Relaxed crystal structures

SrV2O6 (Pnma), relaxed in r2SCAN+rVV10:
{"group": "Pnma", "cell": {"a": 9.658, "b": 3.638, "c": 12.557}, "sites": [["Sr", "4c", 0.1319, 0.25, 0.1188], ["V", "4c", 0.0041, 0.25, 0.6293], ["V", "4c", 0.2433, 0.25, 0.4084], ["O", "4c", 0.0322, 0.25, 0.4078], ["O", "4c", 0.1738, 0.25, 0.6067], ["O", "4c", 0.2814, 0.25, 0.284], ["O", "4c", 0.3069, 0.25, 0.9323], ["O", "4c", 0.395, 0.25, 0.4756], ["O", "4c", 0.4754, 0.25, 0.7417]]}

KVMoO6 (Pnma), relaxed in r2SCAN+rVV10:
{"group": "Pnma", "cell": {"a": 10.267, "b": 3.673, "c": 13.237}, "sites": [["K", "4c", 0.1131, 0.25, 0.1393], ["V", "4c", 0.017, 0.25, 0.6094], ["Mo", "4c", 0.2409, 0.25, 0.4229], ["O", "4c", 0.0264, 0.25, 0.4252], ["O", "4c", 0.1775, 0.25, 0.5917], ["O", "4c", 0.2715, 0.25, 0.2968], ["O", "4c", 0.3125, 0.25, 0.9371], ["O", "4c", 0.3928, 0.25, 0.4776], ["O", "4c", 0.492, 0.25, 0.7707]]}

K3PdCl5 (Pnma), relaxed in r2SCAN+rVV10:
{"group": "Pnma", "cell": {"a": 9.601, "b": 4.104, "c": 26.264}, "sites": [["Pd", "4c", 0.1291, 0.25, 0.1541], ["K", "4c", 0.3789, 0.75, 0.2501], ["K", "4c", 0.4049, 0.75, 0.0661], ["K", "4c", 0.8656, 0.75, 0.0647], ["Cl", "4c", 0.3699, 0.25, 0.1558], ["Cl", "4c", 0.8887, 0.25, 0.1554], ["Cl", "4c", 0.129, 0.25, 0.242], ["Cl", "4c", 0.1294, 0.25, 0.0649], ["Cl", "4c", 0.6395, 0.25, 0.0471]]}

K3PdF5 (Pnma), relaxed in r2SCAN+rVV10:
{"group": "Pnma", "cell": {"a": 8.309, "b": 3.464, "c": 22.229}, "sites": [["Pd", "4c", 0.1196, 0.25, 0.1522], ["K", "4c", 0.3631, 0.75, 0.2527], ["K", "4c", 0.414, 0.75, 0.0683], ["K", "4c", 0.8518, 0.75, 0.0599], ["F", "4c", 0.3556, 0.25, 0.157], ["F", "4c", 0.8835, 0.25, 0.1522], ["F", "4c", 0.1144, 0.25, 0.2406], ["F", "4c", 0.1232, 0.25, 0.063], ["F", "4c", 0.6345, 0.25, 0.0436]]}

Rb3PdF5 (Pnma), relaxed in r2SCAN+rVV10:
{"group": "Pnma", "cell": {"a": 8.641, "b": 3.69, "c": 23.062}, "sites": [["Pd", "4c", 0.1193, 0.25, 0.1529], ["Rb", "4c", 0.3586, 0.75, 0.2541], ["Rb", "4c", 0.4119, 0.75, 0.0699], ["Rb", "4c", 0.8569, 0.75, 0.0591], ["F", "4c", 0.3462, 0.25, 0.1587], ["F", "4c", 0.8919, 0.25, 0.151], ["F", "4c", 0.1102, 0.25, 0.2382], ["F", "4c", 0.1275, 0.25, 0.0669], ["F", "4c", 0.636, 0.25, 0.0444]]}

RbK2PdF5 (Pnma), relaxed in r2SCAN+rVV10:
{"group": "Pnma", "cell": {"a": 8.467, "b": 3.553, "c": 22.526}, "sites": [["Pd", "4c", 0.1181, 0.25, 0.1478], ["Rb", "4c", 0.3615, 0.75, 0.2528], ["K", "4c", 0.4157, 0.75, 0.0667], ["K", "4c", 0.8477, 0.75, 0.0584], ["F", "4c", 0.3502, 0.25, 0.1516], ["F", "4c", 0.8863, 0.25, 0.1472], ["F", "4c", 0.1132, 0.25, 0.2353], ["F", "4c", 0.1206, 0.25, 0.0601], ["F", "4c", 0.6327, 0.25, 0.0439]]}

Cs3PdF5 (Pnma), relaxed in r2SCAN+rVV10:
{"group": "Pnma", "cell": {"a": 9.001, "b": 3.996, "c": 23.96}, "sites": [["Pd", "4c", 0.1164, 0.25, 0.1536], ["Cs", "4c", 0.3488, 0.75, 0.2565], ["Cs", "4c", 0.4106, 0.75, 0.0722], ["Cs", "4c", 0.8609, 0.75, 0.0574], ["F", "4c", 0.334, 0.25, 0.161], ["F", "4c", 0.8981, 0.25, 0.1491], ["F", "4c", 0.1014, 0.25, 0.2356], ["F", "4c", 0.1309, 0.25, 0.0711], ["F", "4c", 0.6375, 0.25, 0.0449]]}

Cs3PdClF4 (Cmcm), relaxed in r2SCAN+rVV10:
{"group": "Cmcm", "cell": {"a": 4.136, "b": 26.58, "c": 8.931}, "sites": [["Cs", "4a", 0, 0, 0], ["Cs", "8f", 0, 0.1718, 0.0107], ["Pd", "4c", 0, 0.5842, 0.25], ["Cl", "4c", 0, 0.2753, 0.25], ["F", "4c", 0, 0.5101, 0.25], ["F", "4c", 0, 0.6579, 0.25], ["F", "8f", 0, 0.4151, 0.5295]]}

Cs3PdF5 (Cmcm), relaxed in r2SCAN+rVV10:
{"group": "Cmcm", "cell": {"a": 4.096, "b": 25.133, "c": 8.233}, "sites": [["Cs", "4a", 0, 0, 0], ["Cs", "8f", 0, 0.1848, -0.0144], ["Pd", "4c", 0, 0.5939, 0.25], ["F", "4c", 0, 0.2761, 0.25], ["F", "4c", 0, 0.5155, 0.25], ["F", "4c", 0, 0.6719, 0.25], ["F", "8f", 0, 0.4064, 0.5112]]}

Cs3PdF5 (Pnma), relaxed in r2SCAN:
{"group": "Pnma", "cell": {"a": 9.138, "b": 4.037, "c": 24.269}, "sites": [["Pd", "4c", 0.1173, 0.25, 0.1533], ["Cs", "4c", 0.3544, 0.75, 0.2547], ["Cs", "4c", 0.4093, 0.75, 0.0712], ["Cs", "4c", 0.8581, 0.75, 0.0589], ["F", "4c", 0.3322, 0.25, 0.1593], ["F", "4c", 0.9017, 0.25, 0.1502], ["F", "4c", 0.1061, 0.25, 0.2344], ["F", "4c", 0.1279, 0.25, 0.0716], ["F", "4c", 0.6367, 0.25, 0.0452]]}

Cs3PdF5 (P4/mmm), relaxed in r2SCAN+rVV10:
{"group": "P4/mmm", "cell": {"a": 6.389, "c": 5.404}, "sites": [["Cs", "1a", 0, 0, 0], ["Cs", "2e", 0, 0.5, 0.5], ["Pd", "1c", 0.5, 0.5, 0], ["F", "1b", 0, 0, 0.5], ["F", "4n", 0.1954, 0.5, 0]]}

K3PdF5 (P4/mbm), relaxed in r2SCAN+rVV10:
{"group": "P4/mbm", "cell": {"a": 6.948, "c": 6.207}, "sites": [["K", "2a", 0, 0, 0], ["K", "4h", 0.1681, 0.6681, 0.5], ["Pd", "2d", 0, 0.5, 0], ["F", "2b", 0, 0, 0.5], ["F", "8k", 0.3571, 0.8571, 0.2187]]}

K3PdF5 (C2/m), relaxed in r2SCAN+rVV10:
{"group": "C2/m", "cell": {"a": 22.666, "b": 3.466, "c": 8.306, "beta": 100.97}, "sites": [["K", "2a", 0, 0, 0], ["K", "2c", 0, 0, 0.5], ["K", "4i", 0.1824, 0, 0.5513], ["K", "4i", 0.1891, 0, 0.1162], ["Pd", "4i", 0.0978, 0.5, 0.7997], ["F", "4i", 0.0942, 0.5, 0.5613], ["F", "4i", 0.0966, 0.5, 0.035], ["F", "4i", 0.0095, 0.5, 0.7557], ["F", "4i", 0.187, 0.5, 0.845], ["F", "4i", 0.206, 0.5, 0.3422]]}
